Relaxed structures from a DFT study of CH3CH(CH2)NCHCNCCH2 adsorbed on Ni-terminated δ-Ni2Si(100) (axes b < a < c)

They can include metastable forms and reference structures, such as a clean host or a free molecule. Learned potentials proposed many of the starting structures, and made any amorphous part.

A slab (C7H9N2Ni48Si24), relaxed in rev-vdW-DF2 with the first 32 atoms held:
90
Lattice="10.2355 0 0 -0.551 10.2207 0 0 0 25" pbc="T T F"
Ni 0.311 1.679 6
Ni 7.85 4.234 6
Ni 5.154 6.789 6
Ni 2.457 9.344 6
Ni 4.737 0.949 6.646
Ni 2.041 3.504 6.646
Ni 9.58 6.059 6.646
Ni 6.883 8.614 6.646
Si 9.008 0.055 6.872
Si 6.311 2.61 6.872
Si 3.615 5.165 6.872
Si 0.918 7.72 6.872
Si 2.542 1.332 7.232
Si -0.155 3.887 7.232
Si 7.384 6.443 7.232
Si 4.687 8.998 7.232
Ni 8.507 2.226 7.459
Ni 5.81 4.782 7.459
Ni 3.114 7.337 7.459
Ni 0.417 9.892 7.459
Ni 6.777 0.401 8.104
Ni 4.081 2.956 8.104
Ni 1.384 5.511 8.104
Ni 8.923 8.067 8.104
Ni 0.762 2.154 8.508
Ni 8.3 4.709 8.508
Ni 5.604 7.264 8.508
Ni 2.907 9.819 8.508
Ni 9.268 0.329 9.154
Ni 6.571 2.884 9.154
Ni 3.874 5.439 9.154
Ni 1.178 7.994 9.154
Si 7.129 8.87 9.222
Si 4.985 1.231 9.343
Si 2.282 3.783 9.365
Si 9.851 6.3 9.385
Si 8.753 2.484 9.751
Si 6.056 5.005 9.803
Si 3.348 7.585 9.782
Si 0.652 10.141 9.77
Ni 2.775 1.591 9.93
Ni 7.629 6.672 9.895
Ni 4.92 9.261 9.89
Ni 0.072 4.123 10.028
Ni 4.478 3.408 10.54
Ni 1.796 5.953 10.517
Ni 7.169 0.929 10.556
Ni 9.388 8.427 10.557
Ni 0.357 1.751 11.045
Ni 2.506 9.423 11.02
Ni 7.919 4.173 11.114
Ni 5.184 6.803 11.063
Ni 6.846 8.584 11.398
Ni 4.746 0.922 11.591
Ni 2.002 3.516 11.615
Ni 9.542 5.987 11.66
Si 8.992 0.006 11.77
Si 6.261 2.52 12.238
Ni 5.8 4.737 12.239
Si 3.578 5.129 12.216
Si 7.365 6.402 12.185
Ni 3.072 7.354 12.189
Si 0.803 7.678 12.19
Si 4.663 8.958 12.209
Ni 0.402 9.879 12.199
Si 2.534 1.338 12.254
Ni 8.502 2.111 12.389
Si -0.1 3.849 12.605
Ni 6.799 0.164 12.919
Ni 4.06 2.933 12.893
Ni 1.425 5.606 12.89
Ni 8.717 8.145 12.949
C 8.907 1.536 14.175
C 7.411 9.577 14.229
N 0.006 3.499 14.469
H 6.742 7.559 14.601
H 2.813 3.477 14.737
C 7.594 8.24 14.664
N 8.592 0.402 14.787
C 1.105 5.672 14.814
C 9.664 2.427 14.971
H 0.216 6.301 14.975
H 1.973 6.157 15.286
C 0.89 4.282 15.371
H 8.247 8.082 15.532
C 2.194 3.53 15.655
H 9.819 2.181 16.029
H 2.007 2.502 15.999
H 0.341 4.357 16.333
H 2.767 4.063 16.427

A slab (C7H9N2Ni48Si24), relaxed in rev-vdW-DF2 with the first 32 atoms held:
90
Lattice="10.2355 0 0 -0.551 10.2207 0 0 0 25" pbc="T T F"
Ni 0.311 1.679 6
Ni 7.85 4.234 6
Ni 5.154 6.789 6
Ni 2.457 9.344 6
Ni 4.737 0.949 6.646
Ni 2.041 3.504 6.646
Ni 9.58 6.059 6.646
Ni 6.883 8.614 6.646
Si 9.008 0.055 6.872
Si 6.311 2.61 6.872
Si 3.615 5.165 6.872
Si 0.918 7.72 6.872
Si 2.542 1.332 7.232
Si -0.155 3.887 7.232
Si 7.384 6.443 7.232
Si 4.687 8.998 7.232
Ni 8.507 2.226 7.459
Ni 5.81 4.782 7.459
Ni 3.114 7.337 7.459
Ni 0.417 9.892 7.459
Ni 6.777 0.401 8.104
Ni 4.081 2.956 8.104
Ni 1.384 5.511 8.104
Ni 8.923 8.067 8.104
Ni 0.762 2.154 8.508
Ni 8.3 4.709 8.508
Ni 5.604 7.264 8.508
Ni 2.907 9.819 8.508
Ni 9.268 0.329 9.154
Ni 6.571 2.884 9.154
Ni 3.874 5.439 9.154
Ni 1.178 7.994 9.154
Si 2.303 3.76 9.292
Si 9.822 6.326 9.312
Si 7.13 8.887 9.341
Si 4.995 1.218 9.353
Si 3.355 7.596 9.741
Si 8.747 2.476 9.79
Si 6.036 5.036 9.799
Si 0.659 10.148 9.752
Ni 2.784 1.574 9.938
Ni 0.093 4.143 9.905
Ni 4.923 9.247 9.949
Ni 7.611 6.694 9.954
Ni 7.175 0.866 10.518
Ni 4.524 3.369 10.544
Ni 1.859 5.948 10.56
Ni 9.33 8.555 10.554
Ni 7.908 4.3 11.033
Ni 2.473 9.348 11.027
Ni 0.36 1.645 11.084
Ni 5.077 6.858 11.093
Ni 2.028 3.481 11.498
Ni 4.693 0.926 11.59
Ni 9.583 6.048 11.558
Ni 6.875 8.566 11.579
Si 0.889 7.681 11.848
Si 8.97 0.013 12.064
Si 3.574 5.136 12.075
Ni 8.467 2.217 12.21
Si -0.165 3.867 12.221
Ni 5.819 4.785 12.206
Si 2.532 1.334 12.283
Si 6.217 2.545 12.264
Si 7.429 6.46 12.322
Si 4.661 8.976 12.288
Ni 0.458 9.85 12.478
Ni 3.015 7.365 12.552
Ni 6.764 0.361 12.843
Ni 4.003 2.995 12.957
Ni 1.378 5.432 12.954
Ni 8.987 8.106 13.003
C 0.268 8.964 14.235
C 2.136 7.431 14.271
H 1.046 2.594 14.453
N 2.15 5.143 14.712
N 1.243 8.21 14.805
H 8.621 9.937 14.758
C 3.747 3.273 14.89
C 9.249 9.053 14.871
H 4.616 3.898 15.157
C 2.482 6.304 15.169
H 3.878 2.271 15.332
C 2.47 3.905 15.443
C 1.271 2.967 15.463
H 9.079 8.457 15.774
H 0.376 3.474 15.852
H 1.49 2.099 16.102
H 2.909 6.459 16.173
H 2.68 4.215 16.489

A slab (C7H9N2Ni48Si24), relaxed in rev-vdW-DF2 with the first 32 atoms held:
90
Lattice="10.2355 0 0 -0.551 10.2207 0 0 0 25" pbc="T T F"
Ni 0.311 1.679 6
Ni 7.85 4.234 6
Ni 5.154 6.789 6
Ni 2.457 9.344 6
Ni 4.737 0.949 6.646
Ni 2.041 3.504 6.646
Ni 9.58 6.059 6.646
Ni 6.883 8.614 6.646
Si 9.008 0.055 6.872
Si 6.311 2.61 6.872
Si 3.615 5.165 6.872
Si 0.918 7.72 6.872
Si 2.542 1.332 7.232
Si -0.155 3.887 7.232
Si 7.384 6.443 7.232
Si 4.687 8.998 7.232
Ni 8.507 2.226 7.459
Ni 5.81 4.782 7.459
Ni 3.114 7.337 7.459
Ni 0.417 9.892 7.459
Ni 6.777 0.401 8.104
Ni 4.081 2.956 8.104
Ni 1.384 5.511 8.104
Ni 8.923 8.067 8.104
Ni 0.762 2.154 8.508
Ni 8.3 4.709 8.508
Ni 5.604 7.264 8.508
Ni 2.907 9.819 8.508
Ni 9.268 0.329 9.154
Ni 6.571 2.884 9.154
Ni 3.874 5.439 9.154
Ni 1.178 7.994 9.154
Si 4.99 1.217 9.281
Si 7.142 8.875 9.278
Si 2.297 3.783 9.351
Si 9.836 6.331 9.359
Si 8.74 2.477 9.783
Si 6.042 5.031 9.759
Si 3.341 7.574 9.788
Si 0.645 10.131 9.794
Ni 2.777 1.59 9.905
Ni 0.086 4.132 9.938
Ni 7.618 6.695 9.941
Ni 4.92 9.24 9.896
Ni 7.206 0.809 10.521
Ni 1.782 5.957 10.537
Ni 4.501 3.45 10.583
Ni 9.349 8.495 10.586
Ni 0.361 1.732 11.044
Ni 7.867 4.294 11.046
Ni 5.197 6.789 11.057
Ni 2.486 9.37 11.06
Ni 4.706 0.905 11.477
Ni 6.886 8.646 11.496
Ni 2.067 3.474 11.598
Ni 9.514 6.045 11.589
Si 6.265 2.515 11.979
Si 2.542 1.318 12.231
Ni 8.491 2.207 12.203
Ni 3.101 7.294 12.222
Si 0.872 7.652 12.228
Si 4.694 8.96 12.223
Ni 0.395 9.877 12.235
Si 8.393 10.217 12.193
Si -0.159 3.879 12.266
Si 3.567 5.074 12.29
Si 7.24 6.516 12.272
Ni 5.801 4.706 12.384
Ni 6.682 0.39 12.932
Ni 1.354 5.483 12.887
Ni 4.134 2.847 12.999
Ni 8.965 8.032 13.016
C 6.365 4.659 14.225
C 7.417 6.721 14.189
H 3.655 0.115 14.424
N 5.116 2.619 14.639
H 7.647 8.832 14.588
N 7.138 5.54 14.824
C 6.355 0.512 14.878
C 7.936 7.816 14.87
C 5.993 3.511 15.023
H 7.301 0.975 15.215
H 5.738 9.712 15.289
C 3.853 0.581 15.4
C 5.171 1.337 15.397
H 3.011 1.242 15.652
H 8.289 7.682 15.897
H 6.532 3.364 15.971
H 3.35 9.998 16.149
H 5.391 1.623 16.446

A slab (C7H9N2Ni48Si24), relaxed in rev-vdW-DF2 with the first 32 atoms held:
90
Lattice="10.2355 0 0 -0.551 10.2207 0 0 0 25" pbc="T T F"
Ni 0.311 1.679 6
Ni 7.85 4.234 6
Ni 5.154 6.789 6
Ni 2.457 9.344 6
Ni 4.737 0.949 6.646
Ni 2.041 3.504 6.646
Ni 9.58 6.059 6.646
Ni 6.883 8.614 6.646
Si 9.008 0.055 6.872
Si 6.311 2.61 6.872
Si 3.615 5.165 6.872
Si 0.918 7.72 6.872
Si 2.542 1.332 7.232
Si -0.155 3.887 7.232
Si 7.384 6.443 7.232
Si 4.687 8.998 7.232
Ni 8.507 2.226 7.459
Ni 5.81 4.782 7.459
Ni 3.114 7.337 7.459
Ni 0.417 9.892 7.459
Ni 6.777 0.401 8.104
Ni 4.081 2.956 8.104
Ni 1.384 5.511 8.104
Ni 8.923 8.067 8.104
Ni 0.762 2.154 8.508
Ni 8.3 4.709 8.508
Ni 5.604 7.264 8.508
Ni 2.907 9.819 8.508
Ni 9.268 0.329 9.154
Ni 6.571 2.884 9.154
Ni 3.874 5.439 9.154
Ni 1.178 7.994 9.154
Si 4.991 1.22 9.312
Si 2.294 3.771 9.331
Si 9.836 6.323 9.298
Si 7.148 8.899 9.415
Si 8.74 2.447 9.793
Si 6.041 5.047 9.778
Si 3.36 7.572 9.783
Si 0.624 10.146 9.803
Ni 2.768 1.576 9.923
Ni 0.076 4.12 9.909
Ni 7.625 6.699 9.938
Ni 4.932 9.257 9.926
Ni 4.472 3.428 10.506
Ni 9.338 8.468 10.499
Ni 7.187 0.873 10.565
Ni 1.829 5.908 10.574
Ni 5.274 6.921 11.037
Ni 2.487 9.375 11.035
Ni 0.288 1.725 11.096
Ni 7.868 4.2 11.06
Ni 4.696 0.918 11.53
Ni 9.572 5.977 11.502
Ni 1.988 3.466 11.569
Ni 6.951 8.695 11.687
Si 6.235 2.606 11.981
Si 0.924 7.641 12.013
Si -0.204 3.846 12.247
Ni 5.751 4.814 12.193
Si 3.507 5.069 12.227
Ni 3.168 7.311 12.191
Ni 0.348 9.85 12.187
Si 2.502 1.293 12.258
Si 7.399 6.424 12.259
Si 4.721 9.031 12.27
Ni 8.448 2.147 12.477
Ni 4.063 2.897 12.835
Ni 9.049 7.923 12.876
Si 8.401 10.136 12.896
Ni 6.673 0.512 12.984
Ni 1.318 5.511 13.019
C 7.713 1.884 14.403
H 6.709 1.378 14.61
H 7.51 2.938 14.647
N 9.157 0.009 14.715
H 0.237 2.376 14.738
C 9.589 8.08 14.667
C 0.851 6.225 14.817
C 1.752 5.186 14.979
H 2.793 5.422 15.224
H 1.405 4.199 15.291
N 0.152 7.16 15.267
C 8.732 1.249 15.354
C 9.216 9.225 15.368
C 9.921 2.158 15.665
H 9.571 3.106 16.104
H 8.224 0.995 16.306
H 0.372 1.676 16.376
H 9.398 9.324 16.445

A slab (C7H9N2Ni48Si24), relaxed in rev-vdW-DF2 with the first 32 atoms held:
90
Lattice="10.2355 0 0 -0.551 10.2207 0 0 0 25" pbc="T T F"
Ni 0.311 1.679 6
Ni 7.85 4.234 6
Ni 5.154 6.789 6
Ni 2.457 9.344 6
Ni 4.737 0.949 6.646
Ni 2.041 3.504 6.646
Ni 9.58 6.059 6.646
Ni 6.883 8.614 6.646
Si 9.008 0.055 6.872
Si 6.311 2.61 6.872
Si 3.615 5.165 6.872
Si 0.918 7.72 6.872
Si 2.542 1.332 7.232
Si -0.155 3.887 7.232
Si 7.384 6.443 7.232
Si 4.687 8.998 7.232
Ni 8.507 2.226 7.459
Ni 5.81 4.782 7.459
Ni 3.114 7.337 7.459
Ni 0.417 9.892 7.459
Ni 6.777 0.401 8.104
Ni 4.081 2.956 8.104
Ni 1.384 5.511 8.104
Ni 8.923 8.067 8.104
Ni 0.762 2.154 8.508
Ni 8.3 4.709 8.508
Ni 5.604 7.264 8.508
Ni 2.907 9.819 8.508
Ni 9.268 0.329 9.154
Ni 6.571 2.884 9.154
Ni 3.874 5.439 9.154
Ni 1.178 7.994 9.154
Si 2.305 3.773 9.335
Si 9.837 6.325 9.34
Si 7.116 8.882 9.253
Si 5 1.21 9.414
Si 8.751 2.497 9.768
Si 6.026 5.024 9.799
Si 3.345 7.588 9.755
Si 0.682 10.129 9.78
Ni 2.79 1.576 9.933
Ni 0.101 4.16 9.946
Ni 7.603 6.692 9.896
Ni 4.92 9.232 9.968
Ni 7.164 0.894 10.525
Ni 4.521 3.359 10.538
Ni 9.333 8.48 10.518
Ni 1.848 6.003 10.6
Ni 0.393 1.742 11.026
Ni 7.888 4.299 11.027
Ni 5.071 6.822 11.104
Ni 2.556 9.337 11.068
Ni 6.87 8.611 11.465
Ni 2.042 3.499 11.556
Ni 9.495 6.058 11.582
Ni 4.801 0.824 11.702
Si 9.057 0.084 11.815
Si 0.766 7.642 12.112
Ni 8.506 2.265 12.189
Ni 5.795 4.733 12.217
Si 3.558 5.115 12.187
Si 7.305 6.463 12.218
Ni 0.444 9.865 12.184
Si 2.584 1.307 12.268
Si 6.255 2.502 12.325
Si -0.155 3.878 12.27
Si 4.742 8.867 12.395
Ni 2.953 7.305 12.54
Ni 7.102 0.314 12.927
Ni 4.055 2.931 12.888
Ni 8.793 8.191 12.947
Ni 1.3 5.454 12.955
C 5.055 8.504 14.291
C 7.232 9.354 14.291
N 2.892 7.562 14.466
C 8.553 9.165 14.749
H 9.271 9.985 14.667
H 0.904 7.883 14.839
C 1.245 5.777 14.875
N 6.199 8.703 14.894
C 3.957 8.003 15.066
C 1.681 7.193 15.231
H 1.942 5.032 15.301
H 0.23 5.587 15.255
H 8.691 8.504 15.615
H 4.034 8.037 16.158
C 1.775 7.407 16.741
H 2.009 8.451 17.003
H 2.524 6.745 17.202
H 0.8 7.162 17.183
